Relaxed structures: R-3c Al2O3(01-12) on Pnma P2O5(100)

3 cells of Al2O3(01-12) on 2 of P2O5(100), with [01-1-1] along [010]; the film is strained by −0.4% and −4.4% in the plane and +2.1% along its normal. The learned potential PET-MAD placed the film on the substrate, for up to three pairs of terminations. DFT then relaxed up to 6 Å on each side of the interface, with the rest of the substrate held and the rest of the film rigid, and the same atoms of each slab alone.

The interface (60 Al, 170 O and 32 P atoms), relaxed in r2SCAN+rVV10:
262
Lattice="4.8876 0 0 0 14.1895 0 0 0 50.4" pbc="T T F"
O 3.651 6.561 6.728
O 3.651 13.655 6.728
P 3.666 5.934 8.021
P 3.666 13.029 8.021
O 0.006 4.971 8.303
O 2.451 4.96 8.32
O 0.006 12.065 8.303
O 2.451 12.054 8.32
O 3.665 2.228 8.428
O 3.665 9.322 8.428
P 1.223 4.912 9.31
O 3.667 6.874 9.305
P 1.223 12.006 9.31
O 3.667 13.969 9.305
P 3.665 1.339 9.564
P 3.665 8.433 9.564
O 1.217 3.374 9.662
O 1.217 10.468 9.662
O 1.219 5.878 10.385
O 1.219 12.973 10.385
O 0.008 1.429 10.554
O 2.433 1.428 10.553
O 0.008 8.523 10.554
O 2.433 8.523 10.553
P 1.22 2.371 10.872
P 1.22 9.466 10.872
O 3.665 4.155 11.222
O 3.665 11.25 11.222
O 1.221 2.894 12.228
O 1.221 9.989 12.228
P 3.666 4.648 12.591
P 3.666 11.743 12.591
O 2.451 5.58 12.938
O 4.88 5.58 12.938
O 2.451 12.675 12.938
O 4.88 12.675 12.938
O 3.666 1.127 13.021
O 3.666 8.222 13.021
O 3.666 3.616 13.77
O 3.666 10.711 13.77
P 1.222 5.626 13.919
P 1.222 12.721 13.919
P 3.666 2.079 14.103
P 3.666 9.174 14.103
O 1.222 0.068 14.252
O 1.222 7.163 14.252
O 1.222 4.675 15
O 1.222 11.77 15
O 0.007 2.032 15.083
O 2.437 2.032 15.083
O 0.007 9.127 15.083
O 2.437 9.127 15.083
P 1.222 1.107 15.423
P 1.222 8.202 15.423
O 3.666 6.475 15.752
O 3.666 13.57 15.752
O 1.222 0.62 16.793
O 1.222 7.714 16.793
P 3.666 5.988 17.121
P 3.666 13.082 17.121
O 3.666 2.42 17.545
O 2.451 5.062 17.462
O 4.88 5.062 17.462
O 3.666 9.515 17.545
O 2.451 12.157 17.462
O 4.88 12.157 17.462
O 3.666 7.026 18.293
O 3.666 14.121 18.293
P 1.222 5.016 18.442
P 1.222 12.111 18.442
P 3.666 1.468 18.626
P 3.666 8.563 18.626
O 1.222 3.479 18.775
O 1.222 10.574 18.775
O 1.222 5.967 19.523
O 1.222 13.062 19.523
O 0.007 1.515 19.606
O 2.437 1.515 19.606
O 0.007 8.61 19.606
O 2.437 8.61 19.606
P 1.225 2.442 19.94
P 1.223 9.544 19.979
O 3.684 4.17 20.218
O 1.216 2.964 21.298
O 1.229 10.037 21.335
O 3.753 11.812 21.534
P 3.693 4.597 21.609
O 0.005 5.539 21.998
O 2.487 5.533 21.99
O 3.309 0.99 22.079
O 3.591 8.427 22.434
O 3.698 3.504 22.733
P 3.452 11.936 22.936
P 1.251 5.515 22.974
P 3.679 1.963 23.081
O 2.008 12.503 23.255
O 1.26 7.049 23.381
O 0.268 1.743 23.596
P 3.683 9.079 23.721
O 3.457 10.63 23.842
O 4.465 12.887 23.774
O 1.254 4.512 24.011
O 2.72 2.013 24.344
O 0.206 8.989 24.441
P 1.004 12.74 24.481
O 1.416 0.006 24.84
P 1.273 1.569 24.803
P 1.227 7.831 24.766
O 2.639 8.543 24.822
O 1.065 11.748 25.533
O 0.883 6.97 25.867
O 0.801 2.289 25.964
O 2.74 0.887 27.326
O 0.321 9.459 27.32
O 2.775 10.345 27.343
O 0.299 0.005 27.376
O 0.314 4.721 27.423
O 2.776 5.623 27.381
Al 1.099 1.572 27.749
Al 1.12 6.266 27.691
Al 1.131 10.999 27.672
Al 3.578 4.128 27.837
Al 3.593 8.858 27.828
Al 3.568 13.601 27.828
O 2.191 7.821 28.332
O 4.622 12.022 28.326
O 2.178 12.539 28.311
O 4.605 2.566 28.414
O 2.181 3.077 28.369
O 4.627 7.31 28.372
Al 0.81 4.022 29.142
Al 3.238 6.389 29.128
Al 0.828 8.726 29.129
Al 3.24 11.119 29.112
Al 0.81 13.453 29.118
Al 3.23 1.669 29.153
O 1.514 0.921 29.539
O 1.513 5.675 29.549
O 3.972 9.477 29.548
O 1.518 10.392 29.519
O 3.946 0.003 29.555
O 3.948 4.741 29.582
O 3.175 11.835 30.846
O 0.734 12.748 30.848
O 3.176 2.368 30.877
O 0.74 3.295 30.871
O 3.18 7.111 30.862
O 0.743 8.031 30.863
Al 1.459 1.649 31.234
Al 3.907 4.015 31.247
Al 1.464 6.381 31.23
Al 3.912 8.745 31.234
Al 1.464 11.105 31.216
Al 3.907 13.469 31.237
O 2.531 0.205 31.978
O 0.088 0.722 31.977
O 2.534 4.941 31.986
O 0.092 5.459 31.986
O 2.534 9.672 31.973
O 0.09 10.19 31.976
Al 3.602 1.648 32.713
Al 1.159 4.017 32.711
Al 3.602 6.378 32.713
Al 1.159 8.747 32.711
Al 3.602 11.108 32.713
Al 1.159 13.477 32.711
O 1.881 2.368 33.058
O 4.325 3.296 33.056
O 1.881 7.098 33.058
O 4.325 8.026 33.056
O 1.881 11.828 33.058
O 4.325 12.756 33.056
O 1.079 0.005 34.422
O 3.525 0.93 34.423
O 1.079 4.735 34.422
O 3.525 5.66 34.423
O 1.079 9.465 34.422
O 3.525 10.39 34.423
Al 1.805 1.652 34.768
Al 4.25 4.012 34.767
Al 1.805 6.382 34.768
Al 4.25 8.742 34.767
Al 1.805 11.112 34.768
Al 4.25 13.472 34.767
O 0.429 2.572 35.511
O 2.871 3.093 35.511
O 0.429 7.302 35.511
O 2.871 7.823 35.511
O 0.429 12.032 35.511
O 2.871 12.553 35.511
Al 3.939 1.652 36.254
Al 1.495 4.013 36.256
Al 3.939 6.382 36.254
Al 1.495 8.743 36.256
Al 3.939 11.112 36.254
Al 1.495 13.473 36.256
O 4.662 0.003 36.601
O 2.219 0.931 36.599
O 4.662 4.733 36.601
O 2.219 5.661 36.599
O 4.662 9.463 36.601
O 2.219 10.391 36.599
O 3.86 2.37 37.965
O 1.418 3.295 37.966
O 3.86 7.1 37.965
O 1.418 8.025 37.966
O 3.86 11.83 37.965
O 1.418 12.755 37.966
Al 2.143 1.647 38.31
Al 4.585 4.017 38.312
Al 2.143 6.377 38.31
Al 4.585 8.747 38.312
Al 2.143 11.107 38.31
Al 4.585 13.477 38.312
O 3.209 0.207 39.054
O 0.764 0.728 39.054
O 3.209 4.937 39.054
O 0.764 5.458 39.054
O 3.209 9.667 39.054
O 0.764 10.188 39.054
Al 4.276 1.651 39.797
Al 1.832 4.015 39.796
Al 4.276 6.38 39.797
Al 1.832 8.745 39.796
Al 4.276 11.11 39.797
Al 1.832 13.475 39.796
O 2.559 2.374 40.168
O 0.114 3.293 40.167
O 2.559 7.104 40.168
O 0.114 8.023 40.167
O 2.559 11.833 40.168
O 0.114 12.753 40.167
O 1.788 0.003 41.473
O 4.233 0.931 41.471
O 1.788 4.733 41.473
O 4.233 5.661 41.471
O 1.788 9.462 41.473
O 4.233 10.391 41.471
Al 2.491 1.664 41.901
Al 0.047 4 41.901
Al 2.491 6.394 41.901
Al 0.047 8.73 41.901
Al 2.491 11.124 41.901
Al 0.047 13.46 41.901
O 1.118 2.574 42.696
O 3.562 3.089 42.696
O 1.118 7.304 42.696
O 3.562 7.819 42.696
O 1.118 12.034 42.696
O 3.562 12.549 42.696
Al 4.615 1.52 43.24
Al 2.17 4.143 43.24
Al 4.615 6.25 43.24
Al 2.17 8.872 43.24
Al 4.615 10.979 43.24
Al 2.17 13.602 43.24
O 0.549 0.021 43.651
O 2.992 0.911 43.651
O 0.549 4.751 43.651
O 2.992 5.64 43.651
O 0.549 9.48 43.651
O 2.992 10.37 43.651

The strained slab of R-3c Al2O3(01-12) alone (60 Al and 90 O atoms), relaxed in r2SCAN+rVV10:
150
Lattice="4.8876 0 0 0 14.1895 0 0 0 30.24" pbc="T T F"
O 0.311 0.052 6.985
O 2.755 0.943 6.985
O 0.311 4.782 6.985
O 2.755 5.673 6.985
O 0.311 9.511 6.985
O 2.755 10.403 6.985
Al 1.129 1.553 7.39
Al 3.573 4.171 7.389
Al 1.129 6.283 7.389
Al 3.573 8.901 7.39
Al 1.129 11.013 7.39
Al 3.573 13.631 7.389
O 4.625 2.605 7.941
O 2.181 3.12 7.941
O 4.625 7.335 7.941
O 2.181 7.849 7.941
O 4.625 12.065 7.941
O 2.181 12.579 7.941
Al 3.25 1.692 8.729
Al 0.806 4.033 8.729
Al 3.25 6.422 8.729
Al 0.806 8.762 8.729
Al 3.25 11.152 8.729
Al 0.806 13.492 8.729
O 3.953 0.033 9.159
O 1.509 0.962 9.159
O 3.953 4.763 9.159
O 1.509 5.692 9.159
O 3.953 9.493 9.159
O 1.509 10.422 9.159
O 3.183 2.403 10.461
O 0.74 3.322 10.461
O 3.183 7.133 10.461
O 0.74 8.052 10.461
O 3.183 11.863 10.461
O 0.74 12.782 10.461
Al 1.466 1.681 10.839
Al 3.91 4.044 10.839
Al 1.466 6.41 10.84
Al 3.91 8.774 10.839
Al 1.466 11.14 10.839
Al 3.91 13.504 10.839
O 2.536 0.239 11.584
O 0.092 0.756 11.584
O 2.536 4.968 11.584
O 0.092 5.486 11.584
O 2.536 9.698 11.584
O 0.092 10.216 11.584
Al 3.604 1.678 12.316
Al 1.161 4.047 12.314
Al 3.604 6.408 12.316
Al 1.161 8.777 12.314
Al 3.604 11.138 12.316
Al 1.161 13.507 12.314
O 1.884 2.398 12.66
O 4.328 3.326 12.659
O 1.884 7.128 12.66
O 4.328 8.056 12.659
O 1.884 11.858 12.66
O 4.328 12.786 12.659
O 1.082 0.035 14.025
O 3.528 0.96 14.025
O 1.082 4.765 14.025
O 3.528 5.69 14.025
O 1.082 9.495 14.025
O 3.528 10.42 14.025
Al 1.807 1.682 14.371
Al 4.252 4.042 14.37
Al 1.807 6.412 14.371
Al 4.252 8.772 14.37
Al 1.807 11.142 14.371
Al 4.252 13.502 14.37
O 0.431 2.602 15.114
O 2.874 3.123 15.114
O 0.431 7.332 15.114
O 2.874 7.853 15.114
O 0.431 12.062 15.114
O 2.874 12.583 15.114
Al 3.942 1.682 15.857
Al 1.498 4.043 15.859
Al 3.942 6.412 15.857
Al 1.498 8.773 15.859
Al 3.942 11.142 15.857
Al 1.498 13.503 15.859
O 4.664 0.033 16.204
O 2.221 0.961 16.202
O 4.664 4.763 16.204
O 2.221 5.691 16.202
O 4.664 9.493 16.204
O 2.221 10.421 16.202
O 3.862 2.4 17.568
O 1.421 3.325 17.569
O 3.862 7.13 17.568
O 1.421 8.055 17.569
O 3.862 11.86 17.568
O 1.421 12.785 17.569
Al 2.145 1.677 17.913
Al 4.588 4.047 17.914
Al 2.145 6.407 17.913
Al 4.588 8.777 17.914
Al 2.145 11.137 17.913
Al 4.588 13.507 17.914
O 3.212 0.237 18.657
O 0.767 0.758 18.657
O 3.212 4.967 18.657
O 0.767 5.488 18.657
O 3.212 9.697 18.657
O 0.767 10.218 18.657
Al 4.279 1.681 19.399
Al 1.835 4.045 19.399
Al 4.279 6.41 19.399
Al 1.835 8.775 19.399
Al 4.279 11.14 19.399
Al 1.835 13.505 19.399
O 2.561 2.404 19.771
O 0.117 3.323 19.77
O 2.561 7.133 19.771
O 0.117 8.053 19.77
O 2.561 11.863 19.771
O 0.117 12.782 19.77
O 1.79 0.033 21.076
O 4.236 0.961 21.074
O 1.79 4.763 21.076
O 4.236 5.691 21.074
O 1.79 9.492 21.076
O 4.236 10.421 21.074
Al 2.494 1.694 21.504
Al 0.05 4.03 21.504
Al 2.494 6.424 21.504
Al 0.05 8.76 21.504
Al 2.494 11.154 21.504
Al 0.05 13.49 21.504
O 1.121 2.604 22.299
O 3.565 3.119 22.299
O 1.121 7.334 22.299
O 3.565 7.849 22.299
O 1.121 12.064 22.299
O 3.565 12.579 22.299
Al 4.618 1.55 22.843
Al 2.172 4.173 22.843
Al 4.618 6.279 22.843
Al 2.172 8.902 22.843
Al 4.618 11.009 22.843
Al 2.172 13.632 22.843
O 0.551 0.051 23.253
O 2.995 0.941 23.254
O 0.551 4.78 23.253
O 2.995 5.67 23.254
O 0.551 9.51 23.253
O 2.995 10.4 23.254
